Relaxed surfaces of La4SnBi2 (I-42d)

Miller indices refer to the conventional cell with roughly a = 9.7 Å, c = 9.8 Å. A slab's termination, or an adsorbate's site, needn't be the most stable one. Unless it was free, the lattice is the bulk crystal's, which may come from another functional.

A (100) slab (24 Bi, 48 La and 12 Sn atoms), relaxed in PBEsol with the first 34 atoms held:
84
Lattice="9.734 0 0 0 19.3985 0 0 0 30.1889" pbc="T T F"
Bi 1.217 2.425 12.11
Bi 1.217 12.124 12.11
La 1.948 5.534 12.67
La 0.486 9.015 12.67
La 1.948 15.233 12.67
La 0.486 18.714 12.67
Bi 8.517 6.038 13.346
Bi 3.65 8.511 13.346
Bi 8.517 15.738 13.346
Bi 3.65 18.21 13.346
La 5.353 5.534 14.023
La 6.815 9.015 14.023
La 5.353 15.233 14.023
La 6.815 18.714 14.023
Bi 6.084 2.425 14.582
Bi 6.084 12.124 14.582
La 2.919 1.748 15.087
La 9.248 3.101 15.087
La 2.919 11.448 15.087
La 9.248 12.801 15.087
Sn 0 0 15.771
Sn 2.434 4.85 15.771
Sn 0 9.699 15.771
Sn 2.434 14.549 15.771
La 9.248 6.598 16.455
La 2.919 7.951 16.455
La 9.248 16.297 16.455
La 2.919 17.65 16.455
Bi 6.084 7.274 16.96
Bi 6.084 16.974 16.96
La 6.815 0.684 17.519
La 5.353 4.166 17.519
La 6.815 10.383 17.519
La 5.353 13.865 17.519
Bi 3.254 1.131 8.562
Bi 8.911 3.721 8.566
Bi 3.254 10.83 8.562
Bi 8.911 13.42 8.566
La 6.082 2.427 8.651
La 6.082 12.127 8.651
La 2.222 4.178 9.247
La 2.222 13.878 9.247
La 0.212 0.673 9.255
La 0.212 10.372 9.255
Bi 1.218 7.274 9.862
Bi 1.218 16.973 9.862
La 7.897 6.476 10.192
La 4.272 8.078 10.188
La 7.897 16.175 10.192
La 4.272 17.777 10.188
Sn 5.049 4.864 10.759
Sn 7.116 9.691 10.761
Sn 5.049 14.564 10.759
Sn 7.116 19.39 10.761
La 4.352 1.806 11.779
La 7.815 3.048 11.779
La 4.352 11.505 11.779
La 7.815 12.748 11.779
Bi 3.677 1.223 18.184
Bi 8.555 3.669 18.171
Bi 3.677 10.922 18.184
Bi 8.555 13.368 18.171
La 0.528 0.762 18.772
La 0.528 10.461 18.772
La 1.955 4.293 19.076
La 1.955 13.993 19.076
Bi 1.204 7.37 19.516
Bi 1.204 17.069 19.516
La 7.745 6.612 19.743
La 7.745 16.311 19.743
La 4.406 7.886 19.847
La 4.406 17.585 19.847
Sn 5.113 4.811 20.66
Sn 5.113 14.51 20.66
Sn 7.113 9.657 20.756
Sn 7.113 19.356 20.756
La 4.364 1.825 21.197
La 7.833 3.031 21.166
La 4.364 11.524 21.197
La 7.833 12.73 21.166
Bi 1.215 2.273 21.742
Bi 1.215 11.973 21.742
La 0.15 9.028 22.065
La 0.15 18.728 22.065

A (100) slab (12 Bi, 24 La and 6 Sn atoms), relaxed in PBEsol with the first 17 atoms held:
42
Lattice="9.6993 0 0 0 9.734 0 0 0 29.6843" pbc="T T F"
La 1.748 2.919 12.165
La 3.101 9.248 12.165
Bi 2.425 6.084 12.67
La 5.534 5.353 13.229
La 9.015 6.815 13.229
Bi 8.511 3.65 13.906
Bi 6.038 8.517 13.906
La 9.015 0.486 14.582
La 5.534 1.948 14.582
Bi 2.425 1.217 15.142
La 1.748 4.381 15.647
La 3.101 7.786 15.647
Sn 4.85 4.867 16.331
Sn 0 7.301 16.331
La 7.951 4.381 17.015
La 6.598 7.786 17.015
Bi 7.274 1.217 17.519
Bi 7.274 1.217 7.973
La 0.633 0.697 8.504
La 4.216 1.736 8.504
Bi 1.497 3.726 8.937
Bi 3.353 8.441 8.937
La 4.183 5.428 9.884
La 0.666 6.739 9.884
Bi 7.274 6.084 10.391
La 7.966 2.998 10.668
La 6.583 9.169 10.668
Sn 9.668 0.021 11.49
Sn 4.881 2.412 11.49
La 0.696 0.478 18.062
La 4.153 1.955 18.062
Bi 1.196 3.707 18.761
Bi 3.653 8.461 18.761
La 4.228 5.269 19.475
La 0.622 6.899 19.475
Bi 7.274 6.084 19.963
La 7.858 2.934 20.376
La 6.691 9.234 20.376
Sn 0.039 0.276 21.2
Sn 4.811 2.158 21.2
La 1.84 2.873 21.711
La 3.01 9.294 21.711

A (001) slab (12 Bi, 24 La and 6 Sn atoms), relaxed in PBEsol with the first 17 atoms held:
42
Lattice="9.6993 0 0 0 9.6993 0 0 0 30.2411" pbc="T T F"
La 6.598 4.166 12.687
La 3.101 5.534 12.687
Sn 0 4.85 13.173
La 0.684 1.748 13.658
La 9.015 7.951 13.658
Bi 7.274 1.189 14.389
Bi 2.425 8.511 14.389
La 4.166 1.748 15.121
La 5.534 7.951 15.121
Sn 4.85 4.85 15.606
La 7.951 4.166 16.092
La 1.748 5.534 16.092
Bi 1.189 2.425 16.823
Bi 8.511 7.274 16.823
La 7.951 0.684 17.554
La 1.748 9.015 17.554
Sn 4.85 0 18.04
La 8.089 0.962 8.107
Sn 5.155 0.019 8.442
La 5.439 6.636 8.931
La 4.269 3.025 8.975
Bi 7.359 3.875 9.316
Bi 2.411 5.843 9.396
La 0.668 3.18 10.443
La 9.063 6.63 10.386
Sn 9.611 0.057 10.743
La 2.975 9.002 10.981
La 6.536 0.666 11.328
Bi 3.644 2.382 11.988
Bi 5.993 7.258 11.975
La 4.233 3.092 18.365
La 5.46 6.607 18.365
Bi 7.328 3.829 19.425
Bi 2.362 5.876 19.424
La 0.826 2.964 20.011
La 8.865 6.738 20.015
Sn 0 0 20.265
La 6.617 0.946 20.919
La 3.075 8.75 20.93
La 4.845 4.852 21.473
Bi 3.574 2.045 21.654
Bi 6.119 7.655 21.661

A (101) slab (16 Bi, 32 La and 8 Sn atoms), relaxed in PBEsol with the first 22 atoms held:
56
Lattice="8.4099 0 0 2.7765 15.8483 0 0 0 29.3814" pbc="T T F"
Sn 1.348 4.984 12.114
Sn 6.941 12.909 12.114
La 8.083 2.371 12.942
La 6.666 6.33 12.936
La 5.266 10.295 12.942
La 3.849 14.254 12.936
Bi 2.765 1.016 13.849
Bi 8.358 8.94 13.849
La 3.812 4.083 13.968
La 9.405 12.007 13.968
Bi 4.153 7.486 14.691
Bi 9.747 15.41 14.691
La 1.061 6.024 15.413
La 6.655 13.948 15.413
Bi 6.933 4.011 15.533
Bi 4.116 11.935 15.533
La 5.039 1.542 16.445
La 0.835 1.551 16.44
La 2.223 9.466 16.445
La 6.428 9.475 16.44
Sn 2.736 4.005 17.267
Sn 8.33 11.929 17.267
Bi 1.072 3.576 8.009
La 6.785 1.906 8.604
Bi 7.089 15.731 8.643
Bi 1.416 8.068 8.681
La 3.888 9.913 8.756
La 3.376 5.534 9.498
La 7.816 5.723 9.65
La 9.159 13.464 9.638
La 4.955 13.601 9.752
La 2.444 1.955 10.364
Sn 5.449 7.926 10.472
Sn 11.053 15.84 10.514
La 7.994 9.935 10.588
Bi 5.513 3.541 11.1
Bi 2.696 11.441 11.244
La 5.217 0.1 11.989
La 2.412 8.015 12.013
La 5.228 6.017 17.374
La 10.849 13.948 17.392
Bi 8.404 7.433 18.194
Bi 5.55 15.381 18.225
La 5.11 11.944 18.846
Sn 6.95 0.934 18.867
Sn 4.115 8.866 18.907
La 7.992 4.011 18.956
La 9.669 10.301 19.629
La 4.069 2.433 19.728
La 8.164 14.168 19.724
La 2.524 6.13 19.896
La 6.495 8.071 20.629
Bi 5.523 5.147 20.705
Bi 2.636 12.989 20.733
La 0.864 0.173 20.762
Bi 1.497 3.272 21.374

A (211) slab (12 Bi, 24 La and 6 Sn atoms), relaxed in PBEsol with the first 18 atoms held:
42
Lattice="8.4099 0 0 0.0402 13.7414 0 0 0 27.2487" pbc="T T F"
La 4.48 2.52 11.505
La 0.287 9.396 11.501
La 1.675 4.996 11.815
La 5.946 6.992 11.782
La 3.33 12.898 12.338
La 7.535 12.893 12.328
Sn 1.388 1.695 12.848
Bi 5.605 10.3 12.858
La 7.334 3.547 13.754
Bi 4.214 5.112 13.829
Sn 8.41 6.846 13.839
La 3.092 8.422 13.799
Bi 1.4 11.139 14.314
Bi 5.602 0.833 14.353
La 3.063 2.517 15.464
La 7.297 9.382 15.467
La 0.313 0.113 15.744
La 4.492 11.859 15.777
La 7.3 11.592 8.125
La 3.122 0.442 8.25
La 4.778 5.934 8.601
La 0.494 6.208 8.654
Bi 2.576 3.58 8.758
Sn 6.785 8.529 8.838
La 0.189 1.575 9.925
La 4.42 10.422 9.91
Bi 1.416 12.045 9.852
Sn 5.654 13.622 9.887
Bi 6.969 4.29 10.359
Bi 2.811 7.683 10.402
La 6.077 5.969 16.509
La 1.879 6.087 16.522
Bi 8.281 3.362 16.845
Sn 4.126 8.616 16.763
La 5.719 1.421 17.699
La 1.638 10.495 17.663
Sn 2.868 13.646 17.794
Bi 7.106 12.081 17.87
Bi 4.047 4.212 18.29
Bi 8.253 7.792 18.342
La 1.721 2.385 19.131
La 5.833 9.551 19.093

A (103) slab (16 Bi, 32 La and 8 Sn atoms), relaxed in PBEsol with the first 24 atoms held:
56
Lattice="9.6993 0 0 4.8496 15.3414 0 0 0 27.085" pbc="T T F"
Bi 8.511 11.145 11.188
La 9.015 0.301 11.478
Bi 2.425 0.002 12.349
Sn 4.85 3.86 12.342
La 11.448 9.726 12.433
La 7.951 4.663 12.585
La 5.534 12.326 12.588
Bi 10.888 6.546 12.726
La 5.534 0.765 12.865
La 7.951 8.428 12.867
La 1.748 3.365 13.019
Sn 4.85 9.231 13.111
Bi 12.124 13.089 13.103
La 9.015 12.79 13.974
Bi 8.511 1.947 14.265
La 4.166 6.444 14.555
Bi 7.274 6.145 15.426
Sn 9.699 10.003 15.419
La 1.748 0.528 15.51
La 5.534 3.128 15.665
La 12.801 10.806 15.662
Bi 6.038 12.689 15.803
La 10.383 6.908 15.942
La 12.801 14.572 15.944
La 8.8 0.634 8.074
Bi 3.581 4.923 8.266
La 9.087 9.47 8.644
Bi 12.117 9.111 9.219
Sn 4.905 13.248 9.282
Bi 5.893 0.429 9.437
La 6.423 3.775 9.358
La 10.458 6.039 9.528
La 7.981 13.847 9.607
La 2.972 2.251 9.851
Bi 7.322 7.058 9.866
La 5.464 10.12 9.915
Sn 9.531 3.049 10.024
La 11.578 12.527 9.974
La 4.203 6.667 10.884
La 6.626 9.501 16.054
Sn 4.848 0.065 16.185
Bi 2.387 3.845 16.167
La 9.001 3.492 17.331
Bi 3.748 8.125 17.433
La 8.917 12.592 17.561
Sn 9.816 0.56 18.455
La 3.165 1.58 18.59
La 6.749 6.811 18.597
Bi 11.947 12.402 18.559
La 10.487 9.316 18.741
La 6.658 0.434 18.927
La 3.055 5.392 18.863
La 5.335 12.743 18.888
Bi 5.851 3.617 18.973
Sn 9.772 6.207 19.04
Bi 7.38 10.154 19.2

A (301) slab (16 Bi, 32 La and 8 Sn atoms), relaxed in PBEsol with the first 25 atoms held:
56
Lattice="9.6993 0 0 4.8496 15.3854 0 0 0 27.5648" pbc="T T F"
Bi 7.274 8.489 12.016
Sn 4.85 12.328 12.039
La 4.166 2.574 12.067
La 10.383 7.619 12.317
La 12.801 15.314 12.31
Bi 3.661 5.79 12.422
La 10.383 3.961 12.528
La 7.951 11.652 12.535
Bi 7.274 3.091 12.829
La 4.166 9.007 12.778
Sn 9.699 14.638 12.806
La 6.598 14.883 13.608
Bi 10.888 10.409 13.957
La 6.598 5.935 14.305
Bi 2.425 2.342 15.085
Sn 9.699 6.181 15.107
La 4.166 11.811 15.135
La 5.534 1.471 15.385
La 7.951 9.167 15.378
Bi 13.36 15.028 15.491
La 3.101 5.504 15.603
La 10.383 13.199 15.596
La 9.015 2.859 15.846
Sn 4.85 8.49 15.874
Bi 7.274 12.329 15.897
Bi 6.128 7.446 7.974
La 1.816 2.899 8.355
Sn 4.808 3.196 9.017
La 8.963 8.618 8.97
Bi 12.247 14.579 9.005
La 3.273 6.17 9.21
Bi 8.318 11.91 9.236
La 5.608 13.857 9.406
La 7.897 2.35 9.541
La 5.466 10.097 9.545
Sn 9.827 5.317 9.616
La 9.165 15.162 9.693
Bi 12.062 9.171 9.851
La 6.692 5.642 10.532
Bi 1.226 1.204 10.92
La 11.43 12.048 11.028
La 11.433 8.796 16.907
Bi 6.076 4.236 16.992
La 6.587 15.201 17.316
La 9.144 5.632 18.225
La 5.558 10.708 18.246
Bi 12.165 11.664 18.154
Sn 4.8 0.043 18.302
La 3.027 3.053 18.367
La 5.562 6.975 18.527
La 12.763 14.798 18.577
Bi 8.305 8.859 18.692
La 9.045 12.072 18.673
Sn 9.674 2.175 18.92
Bi 2.513 6.223 18.887
La 6.629 2.43 19.477

A (112) slab (12 Bi, 24 La and 6 Sn atoms), relaxed in PBEsol with the first 14 atoms held:
42
Lattice="8.4099 0 0 0 13.7168 0 0 0 26.9087" pbc="T T F"
La 3.651 12.008 11.789
La 7.856 11.997 11.789
Bi 1.339 0.874 12.236
Bi 5.544 9.414 12.236
La 3.878 2.677 13.141
La 8.083 7.611 13.141
Bi 6.97 4.303 13.248
Bi 2.765 5.984 13.248
Sn 5.553 0 13.734
Sn 1.348 10.288 13.734
La 8.017 1.709 14.887
La 3.812 8.578 14.887
La 6.666 11.04 15.12
La 2.461 12.964 15.12
La 6.443 4.994 8.034
La 2.238 5.294 8.034
Bi 0.236 2.719 8.224
Bi 4.441 7.569 8.224
La 2.521 0.674 9.175
La 6.726 9.614 9.175
Bi 1.363 11.285 9.319
Bi 5.568 12.72 9.319
Sn 4.145 3.449 9.81
Sn 8.35 6.838 9.81
La 6.661 1.672 10.696
La 2.456 8.615 10.696
La 1.062 4.154 11.235
La 5.267 6.134 11.235
La 0.856 5.071 15.815
La 5.061 5.217 15.815
Bi 2.844 2.486 16.198
Bi 7.049 7.802 16.198
La 5.363 0.551 17.079
La 1.158 9.736 17.079
Bi 4.149 11.143 17.284
Bi 8.354 12.861 17.284
Sn 6.867 3.358 17.681
Sn 2.663 6.93 17.681
La 0.961 1.814 18.623
La 5.166 8.474 18.623
La 3.872 4.212 18.768
La 8.077 6.075 18.768

A (312) slab (16 Bi, 32 La and 8 Sn atoms), relaxed in PBEsol with the first 27 atoms held:
56
Lattice="8.4099 0 0 2.8569 20.9814 0 0 0 27.4755" pbc="T T F"
La 8.685 11.988 11.716
Bi 6.993 14.754 11.709
La 8.697 19.998 11.871
La 0.473 2.613 12.031
La 4.678 2.606 12.023
Sn 6.981 5.203 12.053
Sn 5.593 10.448 12.053
Bi 1.397 8.743 12.371
La 4.517 7.192 12.592
La 5.946 17.69 12.6
Bi 2.748 0.161 13.032
La 10.085 15.736 13.01
La 4.48 13.246 13.172
Bi 2.785 4.64 13.693
Bi 6.953 1.26 14.304
La 3.092 19.475 14.311
La 8.656 6.504 14.466
La 3.29 10.1 14.626
La 7.495 10.093 14.618
Sn 9.798 12.69 14.647
Sn 8.41 17.935 14.647
Bi 4.214 16.23 14.965
La 5.906 4.196 15.195
La 7.334 14.68 15.187
La 1.635 2.242 15.605
Bi 5.564 7.648 15.627
La 7.297 20.733 15.767
La 4.49 0.524 8.199
Bi 4.271 7.4 9.14
La 5.623 4.496 9.24
Sn 6.755 18.644 9.435
Sn 2.75 2.829 9.458
La 4.761 16.033 9.704
La 8.911 16.334 9.704
Bi 6.963 1.41 9.76
La 3.213 10.251 10.141
La 4.381 20.744 10.106
Bi 2.626 13.681 10.263
La 7.174 8.181 10.537
La 1.835 5.756 10.611
Bi 2.814 18.118 11.117
Bi 5.503 12.07 16.278
La 2.933 5.934 16.794
La 3.086 14.033 16.938
Bi 1.287 8.852 16.951
Sn 8.443 4.421 17.231
La 10.277 17.767 17.236
Sn 4.177 20.2 17.206
La 6.266 17.611 17.253
La 8.461 11.926 17.503
Bi 4.245 2.906 17.616
La 7.216 1.28 17.697
La 7.359 7.119 18.078
Bi 8.643 15.116 18.169
Bi 8.298 19.727 18.876
La 3.033 0.621 19.292

A (310) slab (16 Bi, 32 La and 8 Sn atoms), relaxed in PBEsol with the first 25 atoms held:
56
Lattice="9.734 0 0 -4.867 15.3359 0 0 0 27.5673" pbc="T T F"
Bi 1.217 4.962 12.03
Bi 8.517 1.143 12.06
La -2.919 10.644 12.089
La 5.353 0.341 12.325
La 2.919 8 12.33
Sn -2.434 13.802 12.421
La 7.786 4.269 12.512
La 0.486 11.927 12.517
La 1.948 1.625 12.753
Bi 6.084 7.307 12.812
Bi 3.65 11.126 12.782
La -0.486 7.572 13.613
Sn 4.867 3.067 13.954
La 4.381 13.898 14.296
Bi -1.217 10.344 15.127
Bi 1.217 14.163 15.097
La 1.948 4.51 15.156
La 7.786 1.865 15.397
La 5.353 9.543 15.392
Sn 2.434 7.668 15.488
La 5.353 5.793 15.584
La -1.948 13.471 15.579
Bi -1.217 4.992 15.849
La 1.948 10.826 15.82
Bi 1.217 1.173 15.879
Sn -0.01 0.125 8.12
La -0.67 10.988 8.508
Bi 5.969 11.173 8.896
La 6.877 1.413 9.003
Bi 3.553 7.19 9.061
La 0.462 6.547 9.35
La -2.047 14.182 9.262
Sn 7.519 4.664 9.371
La 0.585 2.792 9.466
La 2.901 10.332 9.554
Bi 1.21 13.41 9.564
La 6.642 7.804 9.68
Bi 3.718 1.862 9.782
La 4.343 13.7 10.591
Sn -0.043 9.208 10.929
La 4.388 4.675 11.039
La 4.37 1.508 16.903
Sn 4.85 12.283 16.994
La -0.43 7.794 17.254
Bi 3.563 4.335 18.227
La 1.812 13.612 18.224
La 0.426 3.405 18.303
Bi 6.26 7.98 18.338
La -1.936 11.135 18.358
La 3.053 7.5 18.508
Sn 7.554 1.41 18.557
La 6.757 4.536 18.586
La -4.34 14.944 18.595
Bi -1.257 14.272 18.822
Bi 1.087 10.203 19.045
La 4.24 10.334 19.276

A (213) slab (16 Bi, 32 La and 8 Sn atoms), relaxed in PBEsol with the first 21 atoms held:
56
Lattice="8.4099 0 0 -2.8167 20.9546 0 0 0 26.2669" pbc="T T F"
Bi 4.194 5.637 11.149
La -0.316 14.496 11.347
La 1.102 4.019 11.353
La 3.889 12.606 11.711
Bi -0.049 17.949 11.786
La 1.036 10.145 11.949
Sn 2.777 1.504 12.442
La 2.49 16.351 13.016
Sn 4.165 19.091 13.092
La 5.24 3.4 13.251
Bi 4.156 9.564 13.404
Bi 5.582 14.774 13.429
La 2.263 6.932 13.456
La 6.468 6.943 13.454
Bi 1.377 13.123 13.748
La 8.094 1.027 13.945
La 6.695 11.506 13.951
La 1.073 20.092 14.309
Bi -0.049 4.481 14.384
La -1.781 17.631 14.548
Sn -0.04 8.99 15.04
La -0.019 1.222 7.935
Sn 1.211 4.19 8.021
Bi -1.17 15.343 8.159
Bi 0.048 20.698 8.329
La 5.041 13.057 8.449
La 0.849 12.767 8.52
Bi 4.2 19.243 8.543
La 1.104 17.545 8.738
La 2.357 7 8.88
Bi 2.94 10.409 9.097
La 6.789 5.052 9.198
La 3.711 2.667 9.395
Sn 2.766 14.959 9.857
La 5.282 16.872 10.408
La 5.393 8.889 10.511
Sn -1.45 11.644 10.537
Bi 6.91 2.126 10.73
Bi -0.049 7.282 10.866
La -1.959 20.43 10.932
La 2.288 20.38 10.858
La 2.575 2.781 15.565
Sn 4.135 5.671 15.743
La 2.441 10.832 15.75
La 3.673 14.525 16.029
Bi 1.377 17.014 16.016
Bi 5.548 1.31 16.089
La -0.797 14.407 16.117
La 5.447 8.623 16.377
Bi -1.498 20.673 16.399
La 3.924 19.102 16.471
La 1.075 6.534 16.638
La 6.554 4.154 16.929
Bi 5.337 11.901 16.929
Sn 5.614 16.548 17.495
La -0.471 18.347 18.126
